Relaxed structures: amorphous Nb70La30 oxide

A learned potential made each cell by melting and quenching, and DFT then relaxed it at 0 K.

A cell of the glass, with its volume free (La10Nb22O70), relaxed in r2SCAN+rVV10:
102
Lattice="11.7701 0 0 0 11.7701 0 0 0 11.7701" pbc="T T T"
Nb 10.698 6.288 0.024
O 0.904 6.908 0.075
O 6.863 1.63 0.33
O 4.473 3.75 0.296
O 5.298 10.741 0.43
O 3.918 1.117 0.467
Nb 4.17 5.597 0.493
O 7.257 8.134 0.669
Nb 1.169 8.653 0.821
O 8.922 5.84 0.894
O 2.931 9.024 0.918
O 0.788 1.589 1.085
O 9.407 2.753 1.072
O 10.822 8.144 1.178
Nb 5.491 0.626 1.332
Nb 7.064 6.487 1.433
O 9.311 0.102 1.493
La 2.713 2.807 1.563
Nb 11.174 0.46 1.74
O 11.073 5.059 1.734
O 5.056 6.834 1.676
O 2.758 5.19 1.774
O 0.074 10.458 1.815
Nb 9.348 4.183 2.132
O 6.964 11.208 2.09
La 5.314 9.166 2.32
O 9.065 9.452 2.317
O 7.484 4.532 2.489
O 1.049 8.231 2.793
O 5.388 1.948 2.94
O 4.47 11.385 2.916
Nb 10.795 8.912 3.082
La 0.97 5.812 3.234
O 7.057 7.192 3.188
Nb 8.187 10.968 3.418
O 10.958 1.04 3.487
O 2.64 1.637 3.725
O 3.674 8.654 3.844
O 9.639 3.47 3.862
O 10.419 7.317 3.87
O 8.284 0.945 4.218
Nb 4.182 0.938 4.263
O 7.022 9.877 4.34
O 9.686 9.948 4.473
La 6.931 3.395 4.581
O 1.496 4.135 4.724
Nb 2.103 8.637 4.74
O 0.3 9.703 4.689
La 8.217 7.839 5.031
Nb 9.906 1.858 5.128
O 1.697 6.926 5.12
O 5.082 2.2 5.579
O 7.758 5.493 5.676
O 3.993 11.485 5.75
O 11.405 2.513 6.092
Nb 10.864 10.268 6.132
O 10.121 0.18 6.156
O 8.675 2.709 6.223
Nb 1.278 3.521 6.412
O 5.461 4.542 6.45
O 2.511 9.361 6.368
O 2.587 2.115 6.708
O 9.789 8.871 6.863
Nb 4.21 3.129 7.148
Nb 6.808 5.609 7.317
O 2.879 4.469 7.442
O 7.517 7.514 7.358
O 5.33 9.297 7.381
Nb 3.857 10.492 7.364
O 0.281 10.397 7.527
O 0.295 4.641 7.558
O 9.754 6.271 8.189
La 9.918 3.794 8.273
O 5.48 6.472 8.544
O 7.545 4.504 8.553
Nb 9.287 7.943 8.613
O 4.339 11.661 8.647
O 4.905 2.818 8.774
O 2.537 9.838 8.795
O 0.859 7.553 8.877
Nb 5.942 8.267 8.878
Nb 0.715 9.307 9.115
O 11.519 2.427 9.169
O 10.481 9.316 9.337
La 1.59 5.315 9.526
O 7.706 8.63 9.6
O 1.698 0.555 10.146
O 8.598 2.543 10.149
O 4.872 8.859 10.145
La 6.327 3.484 10.534
O 11.073 5.052 10.518
O 9.711 7.353 10.617
O 8.28 11.449 10.626
Nb 0.609 1.859 10.682
O 3.424 6.153 10.721
La 3.457 10.849 10.793
O 0.906 9.721 11.006
O 1.685 3.376 11.055
O 10.729 0.869 11.419
Nb 8.749 1.213 11.432
O 6.224 5.519 11.683
La 8.996 9.491 11.672

A cell of the glass, with its volume free (La9Nb23O71), relaxed in r2SCAN+rVV10:
103
Lattice="11.4469 0 0 0 11.4469 0 0 0 11.4469" pbc="T T T"
O 3.411 9.5 0.082
Nb 0.1 6.03 0.401
O 3.773 3.497 0.553
Nb 9.762 9.045 0.623
O 5.305 7.516 0.815
O 9.155 10.861 0.891
La 7.5 3.335 1.127
O 4.848 0.05 1.226
La 3.484 5.814 1.165
O 7.68 5.804 1.217
Nb 5.182 9.333 1.152
O 0.197 9.926 1.21
Nb 3.588 1.645 1.333
O 1.755 7.542 1.336
O 11.012 1.165 1.386
Nb 2.084 9.337 1.5
O 2.184 0.091 1.745
O 5.412 2.286 1.901
O 0.133 5.477 2.171
O 9.378 8.255 2.191
O 2.334 2.73 2.396
O 6.459 10.08 2.456
Nb 0.354 0.044 2.65
O 3.791 9.263 2.584
Nb 5.881 0.566 2.882
O 9.445 3.78 2.87
Nb 7.821 6.29 3.007
O 7.443 1.512 3.157
O 3.933 1.147 3.418
O 1.361 9.687 3.359
O 3.103 5.648 3.454
O 6.689 7.708 3.462
O 7.028 4.794 3.68
Nb 10.689 4.713 3.826
O 10.479 10.833 3.774
O 9.497 6.371 3.893
O 1.242 0.892 4.242
Nb 2.465 2.347 4.225
O 0.91 3.668 4.423
La 10.933 8.464 4.359
Nb 6.59 9.322 4.554
O 8.21 10.214 4.642
O 5.64 11.116 4.582
O 0.556 6.305 4.686
La 3.18 10.462 4.766
O 9.994 1.629 5.033
La 7.935 2.972 5.05
Nb 2.219 5.514 5.061
O 3.34 3.734 5.347
O 9.867 4.316 5.486
O 4.878 8.877 5.474
Nb 9.454 11.397 5.66
O 3.322 1.284 5.855
O 1.654 9.085 5.951
O 7.207 8.361 6.126
O 2.94 6.837 6.16
O 10.344 9.671 6.224
O 7.988 0.786 6.435
O 5.89 2.771 6.596
La 11.095 2.825 6.838
O 1.397 4.728 6.823
Nb 4.09 2.662 6.962
Nb 5.636 7.933 7.126
O 5.607 6.207 7.166
O 10.549 0.359 7.438
Nb 2.197 8.148 7.451
O 1.742 2.309 7.78
O 8.986 3.209 8.031
O 3.825 8.903 7.982
O 3.736 4.192 8.178
O 0.552 8.731 8.314
Nb 10.664 10.052 8.266
O 8.92 9.368 8.389
O 6.256 10.929 8.472
O 4.337 1.725 8.623
La 7.172 1.77 8.611
Nb 1.748 4.771 8.657
O 2.072 6.599 8.665
O 11.349 4.332 8.872
O 8.906 6.177 8.894
O 6.397 8.283 8.865
O 1.982 11.205 8.895
Nb 9.363 4.552 9.416
Nb 1.696 1.49 9.473
Nb 7.465 9.931 9.529
La 4.172 10.781 9.615
O 8.341 0.125 9.887
O 2.304 3.356 9.99
O 11.401 1.564 10.063
Nb 4.342 3.452 10.148
O 10.639 10.492 10.13
O 7.696 4.326 10.302
La 6.908 6.54 10.411
O 4.866 5.211 10.466
O 5.875 2.486 10.554
O 3.119 1.189 10.925
O 8.272 8.622 10.949
O 1.65 5.52 11.011
O 6.039 9.94 10.972
Nb 9.974 0.706 11.195
O 8.93 2.195 11.185
O 10.224 4.906 11.196
O 10.912 7.705 11.256

A cell of the glass, with its volume free (La10Nb22O70), relaxed in r2SCAN+rVV10:
102
Lattice="11.3385 0 0 0 11.3385 0 0 0 11.3385" pbc="T T T"
La 2.367 4.548 0.148
Nb 7.438 0.15 0.177
O 9.795 8.044 0.224
O 6.394 10.024 0.237
O 0.293 3.585 0.41
O 3.095 11.295 0.557
Nb 1.491 10.496 1.103
O 9.08 10.961 1.068
O 0.476 0.77 1.181
O 4.007 6.731 1.182
O 6.679 1.294 1.412
Nb 8.941 6.708 1.359
O 9.574 2.624 1.531
O 2.204 8.701 1.585
La 4.309 1.529 1.834
Nb 5.735 5.273 1.779
O 7.082 6.887 1.841
Nb 0.06 2.443 1.944
O 2.165 2.673 1.871
O 6.941 3.996 2.006
O 4.145 4.128 1.994
O 2.027 5.592 2.527
O 9.949 5.831 2.584
Nb 2.891 7.408 2.612
O 8.943 8.541 2.63
O 0.199 9.885 2.592
Nb 9.571 10.281 2.737
O 5.04 10.905 3.198
La 7.958 2.243 3.281
La 6.624 8.783 3.326
O 10.378 0.945 3.451
Nb 2.584 3.852 3.489
O 4.174 8.317 3.545
O 0.559 3.429 3.567
O 2.323 10.767 3.603
O 5.435 5.795 3.67
O 8.091 10.898 3.696
O 1.273 7.783 3.962
O 3.697 2.504 4.149
La 0.002 5.685 4.394
Nb 1.063 9.584 4.445
O 10.396 10.018 4.734
Nb 4.123 10.404 4.718
O 7.468 7.124 4.846
O 7.754 4.204 4.884
O 6.288 1.764 5.029
O 2.235 4.815 5.057
Nb 6.466 5.682 5.308
Nb 10.201 0.637 5.366
O 9.169 2.179 5.375
O 2.763 9.261 5.534
O 5.627 9.432 5.548
O 3.859 0.484 5.852
O 5.017 4.127 5.904
Nb 4.854 2.246 5.971
O 0.466 1.177 6.113
O 10.378 4.352 6.266
O 10.817 6.879 6.4
O 0.669 9.78 6.404
O 5.308 6.796 6.552
Nb 8.614 3.646 6.668
O 9.08 11.226 6.76
O 7.393 5.07 7.092
O 2.206 7.223 7.076
La 9.855 8.898 7.212
O 2.81 2.75 7.29
La 3.351 5.192 7.337
Nb 5.917 8.523 7.311
O 7.645 7.979 7.483
Nb 2.15 8.951 7.467
Nb 1.541 1.479 7.731
O 5.348 1.923 7.8
O 8.184 2.18 7.774
Nb 10.828 5.607 7.828
O 4.014 9.155 7.933
O 6.411 10.394 8.01
Nb 7.955 0.173 8.447
O 1.059 4.999 8.418
O 2.342 11.257 8.387
O 9.4 4.462 8.516
O 0.686 8.726 8.725
O 5.237 4.502 8.763
O 0.39 2.113 8.944
O 10.13 6.992 9.04
O 8.862 10.041 9.011
O 5.751 7.652 9.23
La 7.412 5.845 9.34
Nb 5.65 2.878 9.508
La 4.39 10.776 9.677
O 3.267 6.064 9.761
O 6.37 0.801 9.893
O 8.748 0.925 10.129
O 7.27 3.474 10.168
La 9.674 3.039 10.418
Nb 11.292 7.962 10.415
Nb 4.449 7.182 10.563
O 3.675 8.817 10.677
O 4.286 2.6 10.783
O 0.627 9.735 11.042
O 0.945 6.674 11.107
O 5.805 5.735 11.215
O 8.844 5.511 11.309

A cell of the glass, with its volume free (La9Nb21O66), relaxed in r2SCAN+rVV10:
96
Lattice="11.1187 0 0 0 11.1187 0 0 0 11.1187" pbc="T T T"
O 10.261 1.526 0.432
O 5.456 2.668 0.376
O 4.615 8.231 0.365
O 0.174 3.874 0.512
O 9.407 5.403 0.509
Nb 3.146 6.923 0.471
Nb 5.925 4.733 0.552
O 2.782 3.351 0.704
Nb 9.188 3.385 0.747
Nb 0.169 5.94 0.845
O 7.34 0.777 1.016
O 9.489 9.585 1.102
O 6.619 6.377 1.229
O 3.296 0.873 1.432
O 2.086 8.569 1.434
O 7.058 8.971 1.367
Nb 0.207 9.142 1.385
O 7.531 3.905 1.523
O 1.812 5.932 1.753
O 10.691 7.379 2.149
Nb 7.983 10.627 2.088
La 1.056 1.933 2.221
Nb 4.374 2.251 2.201
Nb 5.576 8.032 2.248
O 3.971 6.884 2.306
O 5.011 4.192 2.443
O 9.725 2.982 2.515
O 0.634 10.372 2.733
O 9.458 0.344 2.956
O 4.685 9.497 2.967
O 2.982 2.712 3.344
O 0.723 4.11 3.415
O 5.38 1.357 3.458
La 2.91 5.119 3.748
O 7.045 10.438 3.701
La 7.139 4.827 3.833
O 6.237 7.15 3.763
O 9.494 5.593 3.852
La 2.526 8.979 3.865
O 9.694 8.951 4.204
Nb 10.329 3.421 4.398
O 1.033 7.017 4.355
Nb 10.357 7.146 4.411
O 11.11 1.671 4.458
Nb 10.341 10.793 4.524
Nb 5.391 10.894 4.747
O 8.585 3.409 4.99
O 3.623 7.193 4.961
O 3.491 10.799 5.06
O 0.787 10.121 5.319
O 5.665 5.21 5.644
Nb 5.296 7.152 5.741
O 5.528 9.117 5.737
O 9.327 0.318 5.944
O 0.019 4.264 6.139
O 7.387 7.188 6.076
O 3.101 4.628 6.15
O 5.874 0.503 6.302
O 10.069 6.864 6.295
O 1.94 2.197 6.808
La 2.052 11.041 7.064
Nb 1.811 3.928 7.172
O 8.799 9.269 7.305
Nb 8.403 7.396 7.525
O 4.991 7.03 7.566
Nb 10.347 5.247 7.696
O 8.5 5.266 7.727
O 1.157 6.174 7.751
Nb 9.146 11.031 7.846
La 5.237 4.67 7.973
La 5.762 9.882 8.031
O 10.811 0.87 8.236
O 0.797 9.119 8.17
O 7.591 0.586 8.489
O 3.619 10.325 8.532
O 5.689 2.485 8.777
O 0.142 3.985 8.754
O 2.905 3.981 8.824
O 10.049 6.892 8.857
Nb 0.925 7.562 9.031
O 7.334 7.857 8.999
O 9.566 10.4 9.698
O 6.563 4.877 9.99
O 2.551 7.977 9.991
O 1.422 1.759 10.07
Nb 10.928 0.516 10.178
Nb 6.502 1.65 10.151
O 5.644 11.101 10.205
O 8.254 2.628 10.395
Nb 1.773 3.608 10.377
O 1.457 5.741 10.466
O 11.083 7.673 10.917
La 3.467 10.265 10.899
O 4.193 5.493 11.014
O 0.905 10.34 11.015
La 8.363 7.589 11.072

A cell of the glass, with its volume free (La9Nb21O66), relaxed in r2SCAN+rVV10:
96
Lattice="11.0768 0 0 0 11.0768 0 0 0 11.0768" pbc="T T T"
O 10.416 5.464 0.086
O 8.931 7.926 0.106
O 8.612 0.23 0.339
O 5.73 0.962 0.618
O 0.695 3.029 0.562
O 6.468 9.619 0.61
La 2.863 6.402 0.654
O 2.945 1.469 0.931
O 9.174 3.232 1.029
O 5.388 6.945 0.954
O 3.366 3.919 1.062
O 7.669 5.635 1.132
O 6.029 3.79 1.21
Nb 4.664 2.443 1.319
Nb 10.729 4.28 1.538
O 3.557 9.947 1.518
Nb 1.771 11.021 1.532
Nb 7.335 0.298 1.684
La 7.327 7.905 2.115
O 0.707 5.841 2.245
Nb 7.737 3.985 2.278
O 0.6 1.091 2.399
O 7.588 1.928 2.497
O 0.761 9.531 2.497
O 8.715 9.978 2.558
O 3.412 7.071 2.888
O 9.386 4.862 2.97
O 4.817 1.92 3.075
O 6.195 10.514 3.083
O 0.356 3.487 3.336
O 9.361 7.445 3.347
Nb 10.208 9.143 3.389
O 2.678 0.325 3.63
O 6.925 4.273 3.93
Nb 4.596 11.022 3.939
Nb 1.343 2.051 3.994
Nb 11.034 6.029 4.039
O 6.189 7.209 3.994
Nb 4.331 7.223 4.405
O 0.496 7.765 4.403
O 4.174 9.294 4.536
O 2.827 2.865 4.609
O 1.473 5.339 4.917
O 10.223 9.961 5.044
O 4.277 5.464 5.108
La 5.056 3.262 5.222
La 1.866 9.601 5.346
O 0.602 1.127 5.446
O 4.965 0.735 5.539
O 9.986 5.464 5.622
La 7.503 6.1 5.727
O 2.856 7.429 5.808
O 8.929 7.798 6.338
Nb 2.495 5.67 6.501
O 5.804 7.778 6.646
O 8.415 3.94 6.804
O 0.38 3.292 6.929
Nb 9.734 9.27 6.948
O 0.663 9.162 7.11
O 3.394 3.955 7.157
O 6.005 5.032 7.248
O 2.436 0.491 7.296
Nb 0.867 1.488 7.419
Nb 10.227 4.662 7.407
O 8.29 10.258 7.434
O 0.955 5.757 7.481
O 5.852 2.594 7.562
O 3.592 9.204 7.639
O 3.835 6.3 8.033
La 4.684 0.561 8.062
O 10.703 0.402 8.197
Nb 4.893 7.998 8.168
Nb 7.636 3.062 8.396
Nb 4.754 4.412 8.448
O 9.654 6.048 8.603
O 9.579 3.418 8.892
O 9.983 8.697 8.886
O 7.869 1.409 9.116
O 5.69 9.696 9.102
O 1.321 2.133 9.228
La 1.598 9.485 9.157
O 6.497 7.161 9.477
O 4.085 2.767 9.612
O 6.774 4.186 9.634
La 7.965 9.726 9.696
O 2.009 4.824 9.999
O 3.57 10.927 10.02
O 4.58 5.307 10.196
Nb 10.227 7.087 10.156
O 3.73 8.25 10.276
La 10.169 1.674 10.395
Nb 2.369 3.165 10.504
O 0.91 7.638 10.515
Nb 6.29 5.868 10.818
Nb 4.597 9.751 11.006
O 0.831 10.839 11.044

A cell of the glass, with its volume free (La9Nb21O66), relaxed in r2SCAN+rVV10:
96
Lattice="11.1494 0 0 0 11.1494 0 0 0 11.1494" pbc="T T T"
Nb 0.794 4.692 0.049
O 1.397 0.819 0.074
O 8.177 6.963 0.106
O 10.945 3.107 0.177
Nb 3.9 4.397 0.203
O 7.037 2.28 0.308
O 6.077 4.573 0.327
O 1.451 8.612 0.523
O 5.866 10.913 0.497
O 4.03 6.139 0.702
O 8.418 10.065 0.739
La 10.125 8.527 0.787
Nb 2.023 10.155 1.131
Nb 10.916 1.362 1.152
O 2.217 3.945 1.205
O 0.204 5.958 1.269
La 6.136 6.927 1.285
O 4.498 3.043 1.535
O 0.114 10.565 1.572
O 9.128 1.204 1.692
O 4.117 9.182 1.814
Nb 6.402 3.249 1.941
O 3.425 0.564 2.232
Nb 5.164 11.077 2.189
O 9.067 5.863 2.579
O 7.614 8.345 2.624
O 6.349 1.271 2.687
O 0.533 1.921 2.684
O 6.486 5.123 2.745
O 11.023 7.968 2.913
O 7.953 3.201 3.16
O 2.046 9.499 3.188
La 2.799 2.74 3.286
Nb 10.75 6.006 3.278
O 0.861 4.598 3.631
O 5.241 7.428 3.687
Nb 3.897 8.689 3.701
O 5.53 9.973 3.806
O 5.135 3.263 3.914
La 8.836 1.011 3.959
Nb 7.881 5.017 4.135
Nb 7.07 8.559 4.32
Nb 0.81 8.669 4.477
O 2.601 7.502 4.647
O 9.748 4.825 4.712
O 7.717 6.781 4.802
O 8.156 9.985 4.773
O 11.062 6.95 5.036
O 11.077 10.23 4.988
O 10.407 2.161 5.224
O 4.167 1.195 5.302
Nb 0.19 3.68 5.354
O 3.711 9.48 5.532
O 7.143 1.373 5.64
Nb 5.803 2.698 5.56
O 2.016 3.221 5.571
O 7.065 4.205 5.62
O 1.203 8.623 6.499
O 6.847 8.42 6.553
Nb 3.776 11.122 6.597
O 4.743 6.727 6.763
Nb 3.086 7.706 6.76
O 1.853 0.153 6.949
O 4.809 3.169 7.001
O 11.12 4.299 7.103
Nb 11.14 10.428 7.078
La 7.787 10.68 7.176
O 9.959 0.677 7.328
O 9.841 9.129 7.276
O 5.461 10.725 7.303
O 2.119 6.255 7.435
La 10.93 6.874 7.438
Nb 6.437 6.963 7.692
La 2.761 3.843 7.852
O 8.432 6.525 8.065
O 3.407 8.933 8.062
O 3.659 0.738 8.545
O 6.307 5.089 8.459
O 7.413 2.328 8.616
La 9.951 2.768 8.84
O 1.265 2.195 8.914
O 0.621 10.32 8.956
O 6.036 7.781 9.243
Nb 1.929 0.474 9.329
O 7.33 10.799 9.469
Nb 6.562 3.621 9.579
O 10.781 5.104 9.646
La 5.049 9.995 9.563
O 4.557 3.433 9.77
Nb 9.006 6.162 9.842
O 10.313 7.525 9.779
O 8.397 4.302 10.021
O 2.359 4.862 10.059
O 9.651 0.992 10.362
O 3.066 10.451 10.634
Nb 7.97 0.447 11.049
